Relaxed structures: Al0.0625Ga0.9375As0.1875Sb0.8125/In0.75Ga0.25As on InP(001)

Each layer is strained to the substrate's lattice, and an alloy is one quasirandom cell.

A superlattice of the two layers (Al2As29Ga27In19Sb19), relaxed in r2SCAN:
96
Lattice="8.3226 0 0 0 8.3226 0 0 0 36.6838" pbc="T T T"
Al 0.105 8.316 0.812
Ga 0.102 4.164 0.854
Ga 4.061 4.165 0.856
Ga 4.08 8.317 0.872
As 2.081 4.163 2.31
Sb 6.243 4.165 2.31
As 2.073 8.32 2.295
Sb 6.258 8.316 2.346
Ga 2.079 2.076 3.681
Ga 2.079 6.245 3.684
Ga 6.242 2.103 3.882
Ga 6.242 6.217 3.891
Sb 0.055 2.104 5.355
Sb 4.105 2.103 5.353
Sb 0.057 6.219 5.359
Sb 4.103 6.219 5.357
Ga 0.017 0.001 6.883
Ga 4.146 0.001 6.881
Ga 0.11 4.16 6.977
Ga 4.052 4.16 6.976
Sb 2.082 0.001 8.447
Sb 6.243 0 8.447
As 2.081 4.161 8.448
Sb 6.242 4.161 8.455
Ga 2.081 2.178 9.903
Ga 2.081 6.145 9.903
Ga 6.244 2.081 10.035
Ga 6.245 6.242 10.035
Sb 0.055 2.09 11.544
Sb 4.11 2.1 11.538
Sb 0.055 6.233 11.545
Sb 4.111 6.223 11.539
Al 0.134 0.001 13.146
Ga 4.042 0.001 13.096
Ga 0.096 4.16 13.124
Ga 4.072 4.16 13.131
As 2.109 0.002 14.615
Sb 6.216 0.003 14.582
As 2.083 4.16 14.575
Sb 6.246 4.159 14.593
Ga 2.098 2.101 15.987
Ga 2.098 6.222 15.981
Ga 6.222 6.238 16.148
Ga 6.222 2.085 16.157
Sb 0.045 2.077 17.601
Sb 0.042 6.248 17.589
Sb 4.113 2.161 17.667
Sb 4.115 6.162 17.655
Ga 4.129 4.168 19.342
In 0.023 4.168 19.396
In 0.032 8.318 19.407
In 4.127 8.317 19.356
As 6.115 4.167 20.798
As 2.202 4.178 20.866
As 6.216 8.318 20.899
As 2.106 8.306 20.977
In 6.17 2.105 22.426
In 6.174 6.218 22.442
In 2.149 2.108 22.467
In 2.153 6.215 22.527
As 8.309 2.096 23.905
As 8.293 6.23 23.956
As 4.173 2.084 24.126
As 4.201 6.24 24.175
Ga 4.18 0.023 25.515
In 8.291 0.025 25.491
Ga 4.183 4.14 25.513
In 8.292 4.14 25.496
As 2.18 0.001 26.923
As 2.174 4.159 26.901
As 6.13 0.099 27.015
As 6.141 4.065 26.993
In 2.133 2.095 28.485
Ga 6.174 2.099 28.472
In 2.148 6.226 28.483
In 6.183 6.229 28.471
As 8.211 2.082 29.852
As 8.32 6.246 29.949
As 4.262 2.171 30.03
As 4.176 6.148 30.128
In 4.199 0.024 31.543
In 8.282 0.029 31.477
Ga 4.201 4.137 31.53
In 8.29 4.137 31.476
As 2.169 4.131 32.918
As 2.061 0.022 33.014
As 6.161 4.155 33.021
As 6.262 0.004 33.126
In 2.098 6.214 34.511
In 2.097 2.103 34.563
In 6.233 6.212 34.648
In 6.233 2.107 34.659
As 0.047 2.098 36.183
As 4.121 2.079 36.207
As 0.058 6.22 36.16
As 4.11 6.241 36.184
